Relaxed surfaces of In24BiAl7N32 (P1)

Miller indices refer to the conventional cell with roughly a = 10.6 Å, b = 10.6 Å, c = 10.6 Å, alpha = 80.4°, beta = 67.9°, gamma = 116.9°. A slab's termination, or an adsorbate's site, needn't be the most stable one. Unless it was free, the lattice is the bulk crystal's, which may come from another functional.

A (001) slab (14 Al, 2 Bi, 48 In and 64 N atoms), relaxed in r2SCAN with the first 64 atoms held:
128
Lattice="10.7158 0 0 4.916 9.5428 0 0 0 31.7825" pbc="T T F"
N 9.489 8.146 11.512
In 2.815 1.705 11.693
In 10.71 6.355 11.691
N 12.525 3.654 11.806
In 5.896 0.218 12.013
N 4.873 2.082 12.069
Al 3.104 5.087 12.094
N 12.796 6.697 12.082
N 9.991 1.971 12.644
N 6.703 6.53 12.674
In 7.911 4.727 12.807
In 5.01 9.514 12.771
N 2.124 0.374 13.187
Al 11.107 3.419 13.151
N 10.01 5.012 13.224
In 8.114 8.099 13.18
N 3.898 4.827 13.825
In 5.02 2.971 13.979
In 12.808 7.745 13.958
N 11.408 9.392 14.066
Bi 8.199 1.579 14.276
In 5.275 6.427 14.306
N 14.859 8.278 14.297
N 7.062 3.526 14.383
N 11.844 3.091 14.921
In 2.284 1.246 15.099
In 10.035 6.13 15.086
N 8.858 7.978 15.259
N 4.375 1.59 15.505
In 2.491 4.691 15.468
N 12.086 6.479 15.486
Al 10.18 9.414 15.513
N 9.135 1.361 16.31
In 7.217 4.509 16.284
In 15.168 9.029 16.269
N 6.09 6.383 16.391
In 10.449 3.042 16.595
N 9.289 4.816 16.571
Al 7.478 7.799 16.618
N 6.513 9.451 16.634
N 11.139 9.228 17.194
In 4.445 2.723 17.352
In 12.325 7.399 17.368
N 3.351 4.631 17.513
N 6.492 3.13 17.717
In 7.567 1.297 17.783
Al 4.682 6.1 17.778
N 14.406 7.731 17.79
N 8.377 7.527 18.272
In 1.651 1.048 18.474
In 9.55 5.704 18.478
N 11.285 2.953 18.631
N 3.706 1.405 18.834
In 9.722 9.133 18.839
Al 12.615 4.399 18.879
N 11.63 6.048 18.893
N 5.562 5.843 19.476
In 6.747 4.013 19.63
In 14.493 8.887 19.624
N 8.499 1.254 19.785
In 6.957 7.469 19.879
Al 9.838 2.716 19.999
N 8.84 4.337 19.978
N 5.829 9.275 19.969
N 5.215 5.369 7.144
In 6.379 3.687 7.344
In 14.052 8.745 7.338
N 5.402 8.93 7.377
N 7.916 0.846 7.548
N 8.416 3.931 7.578
In 6.227 7.071 7.718
Al 8.992 2.266 7.922
N 2.436 3.615 8.307
In 3.544 1.897 8.487
In 11.158 7.062 8.492
N 13.26 7.154 8.529
In 3.644 5.293 8.588
N 10.074 8.808 8.636
N 5.596 2.262 8.746
Al 6.512 0.596 8.786
In 0.679 0.23 9.338
N 10.243 2.058 9.264
In 8.45 5.117 9.352
N 7.333 6.991 9.604
In 11.624 3.666 9.733
N 10.513 5.492 9.725
Al 8.644 8.451 9.839
N 2.724 0.525 9.864
N 7.431 0.331 10.508
In 5.616 3.454 10.607
In 13.534 8.027 10.559
N 4.53 5.346 10.74
In 8.792 1.976 10.886
N 7.693 3.812 10.909
N 4.893 8.412 10.905
Al 5.869 6.767 10.969
N 2.788 4.129 20.532
In 3.985 2.318 20.732
In 11.726 7.179 20.735
N 10.636 9.099 20.836
In 4.123 5.76 21.044
Al 7.033 1.009 21.096
N 13.763 7.595 21.146
N 6.065 2.665 21.2
N 10.698 2.424 21.673
N 7.936 7.409 21.835
In 1.169 0.606 21.889
In 8.91 5.449 21.881
In 12.049 4.032 22.136
N 10.955 5.845 22.219
Al 9.199 8.841 22.193
N 3.272 0.933 22.272
N 7.878 0.711 22.829
In 9.074 2.449 23.031
N 4.996 5.603 23.097
In 14.033 8.477 23.11
In 6.169 3.755 23.196
N 5.344 8.928 23.421
N 8.198 4.255 23.477
Bi 6.553 7.225 23.699
N 9.953 8.523 23.881
In 3.477 2.195 24.004
N 2.419 3.948 23.954
Al 3.376 5.473 24.049
In 11.273 6.935 24
In 6.219 0.652 24.204
N 13.282 7.019 24.473
N 5.408 2.459 24.733

A (001) slab (14 Al, 2 Bi, 48 In and 64 N atoms), relaxed in r2SCAN with the first 64 atoms held:
128
Lattice="10.7158 0 0 4.916 9.5428 0 0 0 32.0003" pbc="T T F"
N 7.394 0.353 11.785
In 5.61 3.398 11.933
In 13.496 8.066 11.94
N 4.532 5.307 12.095
In 8.79 1.979 12.189
N 7.662 3.785 12.279
Al 5.871 6.769 12.309
N 4.873 8.39 12.287
N 9.489 8.146 12.86
In 2.815 1.705 13.042
In 10.71 6.355 13.039
N 12.525 3.654 13.155
In 5.896 0.218 13.362
N 4.873 2.082 13.417
Al 3.104 5.087 13.442
N 12.796 6.697 13.43
N 9.991 1.971 13.993
N 6.703 6.53 14.022
In 5.01 9.514 14.12
In 7.911 4.727 14.156
N 2.124 0.374 14.536
Al 11.107 3.419 14.5
In 8.114 8.099 14.528
N 10.01 5.012 14.573
N 3.898 4.827 15.173
In 5.02 2.971 15.327
In 12.808 7.745 15.307
N 11.408 9.392 15.415
Bi 8.199 1.579 15.625
N 14.859 8.278 15.646
N 7.062 3.526 15.731
In 5.275 6.427 15.654
N 11.844 3.091 16.269
In 2.284 1.246 16.448
In 10.035 6.13 16.434
N 8.858 7.978 16.607
In 2.491 4.691 16.817
N 12.086 6.479 16.834
N 4.375 1.59 16.853
Al 10.18 9.414 16.862
In 7.217 4.509 17.632
In 15.168 9.029 17.617
N 9.135 1.361 17.658
N 6.09 6.383 17.739
In 10.449 3.042 17.944
N 9.289 4.816 17.92
Al 7.478 7.799 17.966
N 6.513 9.451 17.983
N 11.139 9.228 18.543
In 4.445 2.723 18.7
In 12.325 7.399 18.716
N 3.351 4.631 18.862
In 7.567 1.297 19.131
N 6.492 3.13 19.065
Al 4.682 6.1 19.127
N 14.406 7.731 19.138
N 8.377 7.527 19.62
In 1.651 1.048 19.823
In 9.55 5.704 19.827
N 11.285 2.953 19.98
N 3.706 1.405 20.182
Al 12.615 4.399 20.227
N 11.63 6.048 20.241
In 9.722 9.133 20.188
N 8.029 7.067 7.374
In 1.216 0.913 7.547
N 3.282 1.09 7.633
In 9.199 5.383 7.556
N 10.717 2.562 7.727
N 11.231 5.625 7.833
In 9.028 8.774 7.961
Al 11.787 3.957 8.209
N 5.201 5.305 8.558
In 6.321 3.591 8.711
N 5.336 8.848 8.717
In 13.948 8.752 8.717
In 6.424 6.982 8.781
N 7.948 0.956 8.856
N 8.377 3.955 8.934
Al 9.308 2.293 8.958
In 3.469 1.92 9.599
N 2.298 3.742 9.589
In 11.242 6.815 9.601
N 10.13 8.697 9.854
In 3.683 5.365 9.997
N 13.304 7.202 9.975
Al 6.537 0.618 10.085
N 5.519 2.223 10.103
N 10.245 2.019 10.634
In 0.694 0.171 10.751
In 8.398 5.152 10.797
N 7.288 7.031 10.938
N 10.473 5.485 11.122
N 2.758 0.571 11.171
In 11.551 3.641 11.209
Al 8.636 8.446 11.196
N 5.58 5.822 20.779
In 6.777 4.009 20.978
In 14.498 8.89 20.962
N 8.467 1.246 21.123
In 6.917 7.445 21.238
Al 9.815 2.7 21.307
N 5.83 9.28 21.34
N 8.863 4.361 21.403
N 2.795 4.138 21.902
In 3.929 2.302 22.127
In 11.686 7.127 22.164
N 10.646 9.063 22.18
In 4.146 5.767 22.403
Al 7.013 0.983 22.492
N 6.033 2.627 22.491
N 13.733 7.557 22.453
N 10.691 2.404 23.023
N 8.005 7.393 23.187
Al 9.052 8.938 23.17
In 1.21 0.618 23.303
In 11.899 4.126 23.269
In 9.022 5.47 23.377
N 3.271 0.909 23.552
N 11.044 5.917 23.769
N 7.808 0.718 24.156
In 6.257 3.849 24.23
In 14.012 8.653 24.219
N 5.179 5.623 24.25
In 9.039 2.367 24.403
N 5.27 8.871 24.775
N 8.202 4.184 24.892
Bi 6.497 7.155 25.026

A (1-10) slab (14 Al, 2 Bi, 48 In and 64 N atoms), relaxed in r2SCAN with the first 64 atoms held:
128
Lattice="10.671 0 0 -4.8902 9.5543 0 0 0 31.9042" pbc="T T F"
N 8.967 2.141 11.782
Al -0.723 3.793 11.769
N 1.047 6.808 11.764
In 2.15 8.622 11.761
N 1.122 3.493 12.088
In 10.114 0.342 12.17
In 2.407 5.245 12.175
N 4.206 7.956 12.305
Al 4.287 0.731 12.762
N 6.086 3.731 12.869
In 7.168 5.542 12.9
N -1.594 8.628 12.894
N 6.137 0.378 13.24
In 7.42 2.149 13.279
N -1.429 4.869 13.309
In -0.434 6.836 13.276
N 3.525 1.958 13.992
In 1.425 2.499 13.967
N 0.383 0.646 14.052
N 3.384 5.578 14.061
Al 4.386 7.201 14.097
In 4.58 3.815 14.346
N 6.247 6.817 14.392
In -3.172 8.594 14.365
In 1.633 8.905 15.123
N 8.425 2.472 15.151
Al -1.267 4.112 15.153
N 0.481 7.119 15.166
N 0.595 3.776 15.526
In 9.572 0.677 15.561
In 1.862 5.556 15.566
N 3.692 8.268 15.608
Bi 3.681 1.173 16.296
N 5.427 4.016 16.307
In 6.558 5.866 16.311
N -2.281 8.741 16.321
N 5.834 0.656 16.691
In 6.927 2.546 16.677
N -2.027 5.144 16.685
In -0.987 7.07 16.69
N -0.191 0.986 17.448
In 0.838 2.852 17.486
N 2.811 5.929 17.455
Al 3.816 7.546 17.462
N 5.668 7.17 17.802
In 3.988 4.178 17.891
In -3.757 8.949 17.879
N 2.816 2.393 18.244
N 7.842 2.821 18.587
Al -1.857 4.468 18.556
N -0.09 7.479 18.56
In 1.036 9.273 18.626
N -0.018 4.174 18.944
In 8.988 1.022 18.959
In 1.286 5.918 18.969
N 3.105 8.617 19.001
In 6.025 6.243 19.731
N -2.731 9.319 19.742
N 4.942 4.431 19.757
Al 3.11 1.446 19.861
N -2.563 5.555 20.006
N 5.007 1.072 20.067
In 6.289 2.841 20.072
In -1.57 7.515 20.076
Bi 5.498 6.644 7.016
N -3.449 9.503 7.103
N 4.492 4.773 7.206
In 2.558 1.626 7.514
N 7.512 6.15 7.607
In -2.171 7.983 7.728
In 5.514 3.078 7.764
N 4.575 1.248 7.879
N 1.532 6.454 8.217
N 9.544 1.879 8.442
In 2.642 8.123 8.626
In -0.029 0.105 8.671
In 2.933 4.943 8.656
N 1.705 3.148 8.775
Al -0.138 3.297 8.883
N 4.723 7.743 8.998
Al 4.83 0.398 9.527
N 6.635 3.387 9.508
In 7.699 5.203 9.484
N -1.025 8.285 9.5
In 7.996 1.814 9.849
In 0.159 6.497 9.825
N 6.697 0.069 9.854
N -0.897 4.584 10.014
N 0.931 0.322 10.629
N 3.931 5.233 10.636
In 2.079 2.113 10.723
Al 4.941 6.87 10.753
N 4.148 1.462 11
In 5.116 3.451 11.008
N 6.815 6.522 11.004
In -2.6 8.3 11.008
In 0.363 3.168 20.809
Al 3.282 7.879 20.781
N 9.9 1.362 20.861
N 2.27 6.234 20.858
N 5.118 7.564 21.167
In -4.302 9.34 21.239
N 2.403 2.5 21.313
In 3.432 4.449 21.255
Al -2.418 4.866 21.873
In 5.342 0.119 22.017
N 7.263 3.203 21.989
N -0.616 7.858 21.955
N 2.551 9.004 22.233
N -0.577 4.509 22.268
In 8.412 1.417 22.407
In 0.691 6.264 22.383
N 7.549 6.067 23.106
In 5.519 6.567 23.127
N 1.577 0.155 23.226
Al 2.621 1.8 23.152
N 4.395 4.771 23.201
In 5.609 3.078 23.323
In -2.215 7.897 23.293
N 4.431 1.399 23.422
Al 2.904 7.99 23.787
In -0.191 3.323 24.008
N 1.735 6.675 24.186
N 9.198 1.754 24.376
N 1.83 3.005 24.369
In 10.483 0.121 24.476
In 2.694 4.866 24.468
N 4.569 7.903 24.477

A (-111) slab (14 Al, 2 Bi, 48 In and 64 N atoms), relaxed in r2SCAN with the first 64 atoms held:
128
Lattice="11.167 0 0 0.0776 13.8109 0 0 0 24.6478" pbc="T T F"
N 9.143 1.937 10.039
In 0.111 1.75 10.344
In 5.711 1.72 10.343
N 9.058 8.445 10.323
N 3.429 11.921 10.277
N 9.302 11.978 10.335
N 3.46 4.948 10.421
In 0.21 5.135 10.412
In 5.648 5.137 10.407
In 0.081 8.597 10.399
In 5.806 8.586 10.403
In 0.318 12.02 10.353
In 5.616 11.999 10.351
N 3.542 1.816 10.463
N 9.212 5.338 10.473
N 3.639 8.763 10.524
Bi 8.552 0.018 11.422
N 1 3.397 11.4
Al 2.908 3.36 11.415
N 6.394 3.414 11.402
In 8.519 3.521 11.383
N 6.593 6.835 11.37
N 0.843 6.893 11.398
In 2.966 6.892 11.392
Al 8.514 6.855 11.371
N 1.027 10.283 11.373
Al 2.94 10.319 11.364
In 8.548 10.283 11.425
N 6.43 10.351 11.397
N 6.375 13.729 11.368
N 0.799 13.805 11.415
In 2.967 13.795 11.413
N 3.503 10.247 13.223
N 3.462 3.233 13.308
N 9.069 6.72 13.295
In 0.194 3.383 13.383
In 5.653 3.392 13.384
In 0.1 6.868 13.38
In 5.799 6.854 13.371
In 0.24 10.318 13.373
In 5.694 10.325 13.385
In 5.79 13.74 13.442
N 3.545 0.089 13.48
N 9.181 3.531 13.459
N 3.62 7.016 13.461
N 9.23 10.458 13.488
In 0.193 13.758 13.474
N 9.225 13.585 13.792
In 2.94 5.129 14.315
N 6.596 5.103 14.329
Al 8.505 5.11 14.338
N 6.461 8.601 14.348
Al 2.963 8.662 14.259
N 1.004 1.676 14.401
Al 2.908 1.654 14.392
N 6.387 1.688 14.402
N 0.816 5.147 14.387
N 1.033 8.567 14.352
In 8.571 8.591 14.38
N 0.903 12.016 14.432
In 3.014 12.041 14.42
N 6.637 11.999 14.398
In 8.517 1.727 14.487
Al 8.567 11.964 14.525
N 9.117 3.354 7.396
N 9.112 0.131 7.5
In 5.602 3.435 7.533
In 11.157 3.452 7.516
N 9.186 7.027 7.529
In 5.636 10.299 7.541
N 3.602 10.466 7.518
In 11.227 13.779 7.54
N 3.57 3.585 7.551
In 0.051 6.855 7.593
In 5.615 6.876 7.62
N 9.171 10.155 7.586
In 11.204 10.322 7.554
N 3.623 13.64 7.636
In 5.651 13.794 7.559
N 3.59 6.725 7.794
Al 8.538 1.77 8.212
In 8.583 12.061 8.245
N 0.848 1.708 8.29
In 2.955 1.729 8.332
N 6.593 1.704 8.274
N 1.027 5.121 8.345
In 8.58 5.181 8.343
N 6.633 8.597 8.325
N 1.059 12.049 8.26
Al 2.995 12.031 8.341
N 6.476 12.042 8.34
N 6.466 5.132 8.381
N 0.886 8.603 8.371
Al 8.575 8.567 8.377
In 2.997 8.651 8.411
Al 2.967 5.098 8.462
N 3.589 8.66 16.123
N 3.541 1.558 16.235
N 9.111 5.027 16.212
In 0.144 5.106 16.446
N 3.671 5.136 16.386
In 5.838 5.107 16.429
In 0.28 8.616 16.433
In 5.763 8.623 16.425
N 9.172 11.871 16.376
In 0.221 1.684 16.523
In 5.734 1.679 16.514
N 9.268 8.688 16.475
In 0.192 12.028 16.527
In 5.899 12.035 16.538
N 3.736 12.202 16.489
N 9.234 1.834 16.571
Al 8.39 3.442 16.936
Al 2.868 13.786 16.894
Al 8.432 10.27 16.983
In 2.786 3.367 17.137
In 8.38 6.863 17.138
In 2.84 10.397 17.154
In 8.468 13.774 17.19
N 6.654 3.394 17.288
N 0.927 6.838 17.32
N 6.692 10.271 17.319
N 1.138 13.742 17.283
N 6.365 6.873 17.437
N 0.797 3.431 17.542
N 6.467 13.781 17.541
Bi 3.003 6.924 17.588
N 0.849 10.305 17.552

A (1-11) slab (14 Al, 2 Bi, 48 In and 64 N atoms), relaxed in r2SCAN with the first 61 atoms held:
128
Lattice="11.167 0 0 0.0414 11.9865 0 0 0 26.9197" pbc="T T F"
Al 2.844 0.88 10.8
In 0.068 2.958 10.849
In 5.635 2.959 10.819
N 9.066 3.077 10.752
In 2.874 7.102 10.829
N 0.914 0.974 10.895
N 6.343 0.97 10.86
In 8.452 1.002 10.871
N 0.744 7.017 10.868
N 6.528 7.016 10.88
Al 8.432 7.007 10.902
In 5.729 9.012 10.888
In 11.17 9.008 10.877
N 8.98 8.932 11.029
N 3.501 0.087 12.449
Bi 2.909 4.043 12.547
N 9.069 6.1 12.47
In 11.148 0.007 12.596
N 0.655 3.989 12.648
N 6.245 4.036 12.571
In 8.414 4.033 12.581
In 0.069 6.063 12.63
In 5.639 6.095 12.612
N 0.765 10.011 12.577
In 2.888 10.006 12.579
N 6.515 9.984 12.636
Al 8.436 9.985 12.615
In 5.722 11.985 12.611
N 8.991 11.909 12.745
N 3.505 6.413 12.784
N 9.134 9.091 14.135
In 2.821 0.948 14.333
N 0.697 1.02 14.315
In 8.46 7.046 14.326
In 0.132 9.031 14.338
In 5.57 9.026 14.336
N 6.477 0.961 14.359
Al 8.386 0.97 14.352
N 3.581 2.961 14.401
In 5.764 2.979 14.36
In 11.062 2.977 14.381
N 0.916 7.024 14.368
N 6.349 7.058 14.351
Al 2.847 7.151 14.403
N 8.876 2.903 14.459
N 3.382 9.041 14.525
N 9.062 0.096 15.933
N 3.51 6.118 15.911
In 8.441 10.007 15.95
N 0.709 4.028 16.025
In 11.141 6.015 16.045
In 0.075 0.02 16.081
In 5.534 0.021 16.072
N 6.473 4.004 16.093
Al 8.386 3.994 16.057
In 2.827 4.056 16.093
N 8.95 5.854 16.123
In 5.687 6.003 16.052
N 0.923 10.024 16.073
Al 2.83 10.04 16.11
N 6.317 10.026 16.057
N 0.762 0.965 7.248
N 3.697 2.989 7.232
N 6.342 6.934 7.254
N 9.31 8.958 7.414
N 6.591 0.974 7.481
In 11.01 2.803 7.539
In 5.743 2.862 7.501
N 1.02 6.918 7.476
In 2.795 1.148 7.565
In 8.362 7.134 7.62
In 0.194 8.815 7.552
In 5.446 8.784 7.558
N 3.39 8.906 7.74
N 8.964 2.966 7.751
Al 8.312 1.27 7.884
Al 2.747 7.212 7.86
N 9.154 0.068 9.035
In 2.899 3.979 8.951
N 0.762 3.972 9.07
N 6.528 4.018 9.143
In 0.021 5.967 9.104
N 3.574 6.036 9.052
In 5.755 5.997 9.093
N 6.372 9.969 9.055
In 8.505 10.003 9.086
In 0.204 11.979 9.058
In 5.632 11.963 9.072
Al 8.436 4.04 9.204
N 0.962 9.992 9.172
Al 2.88 10.003 9.177
N 3.44 11.844 9.236
N 9 5.916 9.339
N 3.48 2.684 10.658
N 3.565 9.139 10.748
N 3.376 11.931 16.222
N 9.074 3.077 17.609
N 3.521 9.1 17.646
Al 8.436 6.959 17.73
N 9.014 8.799 17.692
N 0.885 1.021 17.839
Al 2.805 1.032 17.826
N 6.268 1.042 17.809
In 8.387 1.021 17.756
In 0.066 3.009 17.831
N 0.735 7.021 17.785
N 6.508 6.985 17.835
In 2.855 7.059 17.754
In 5.7 8.988 17.82
In 11.19 9.004 17.815
N 3.371 2.897 17.892
In 5.566 3.023 17.879
Al 2.688 4.151 19.124
In 8.285 4.229 19.239
N 3.501 5.758 19.302
N 9.083 6.144 19.292
In 2.708 10.233 19.271
N 3.435 0.171 19.363
In 5.549 5.822 19.373
In 11.127 5.858 19.37
In 5.52 11.875 19.382
N 9.084 11.856 19.412
In 11.156 11.869 19.393
N 0.927 4.033 19.488
N 0.702 9.92 19.646
N 6.366 9.998 19.573
N 6.306 3.907 19.695
Bi 8.488 9.791 19.772
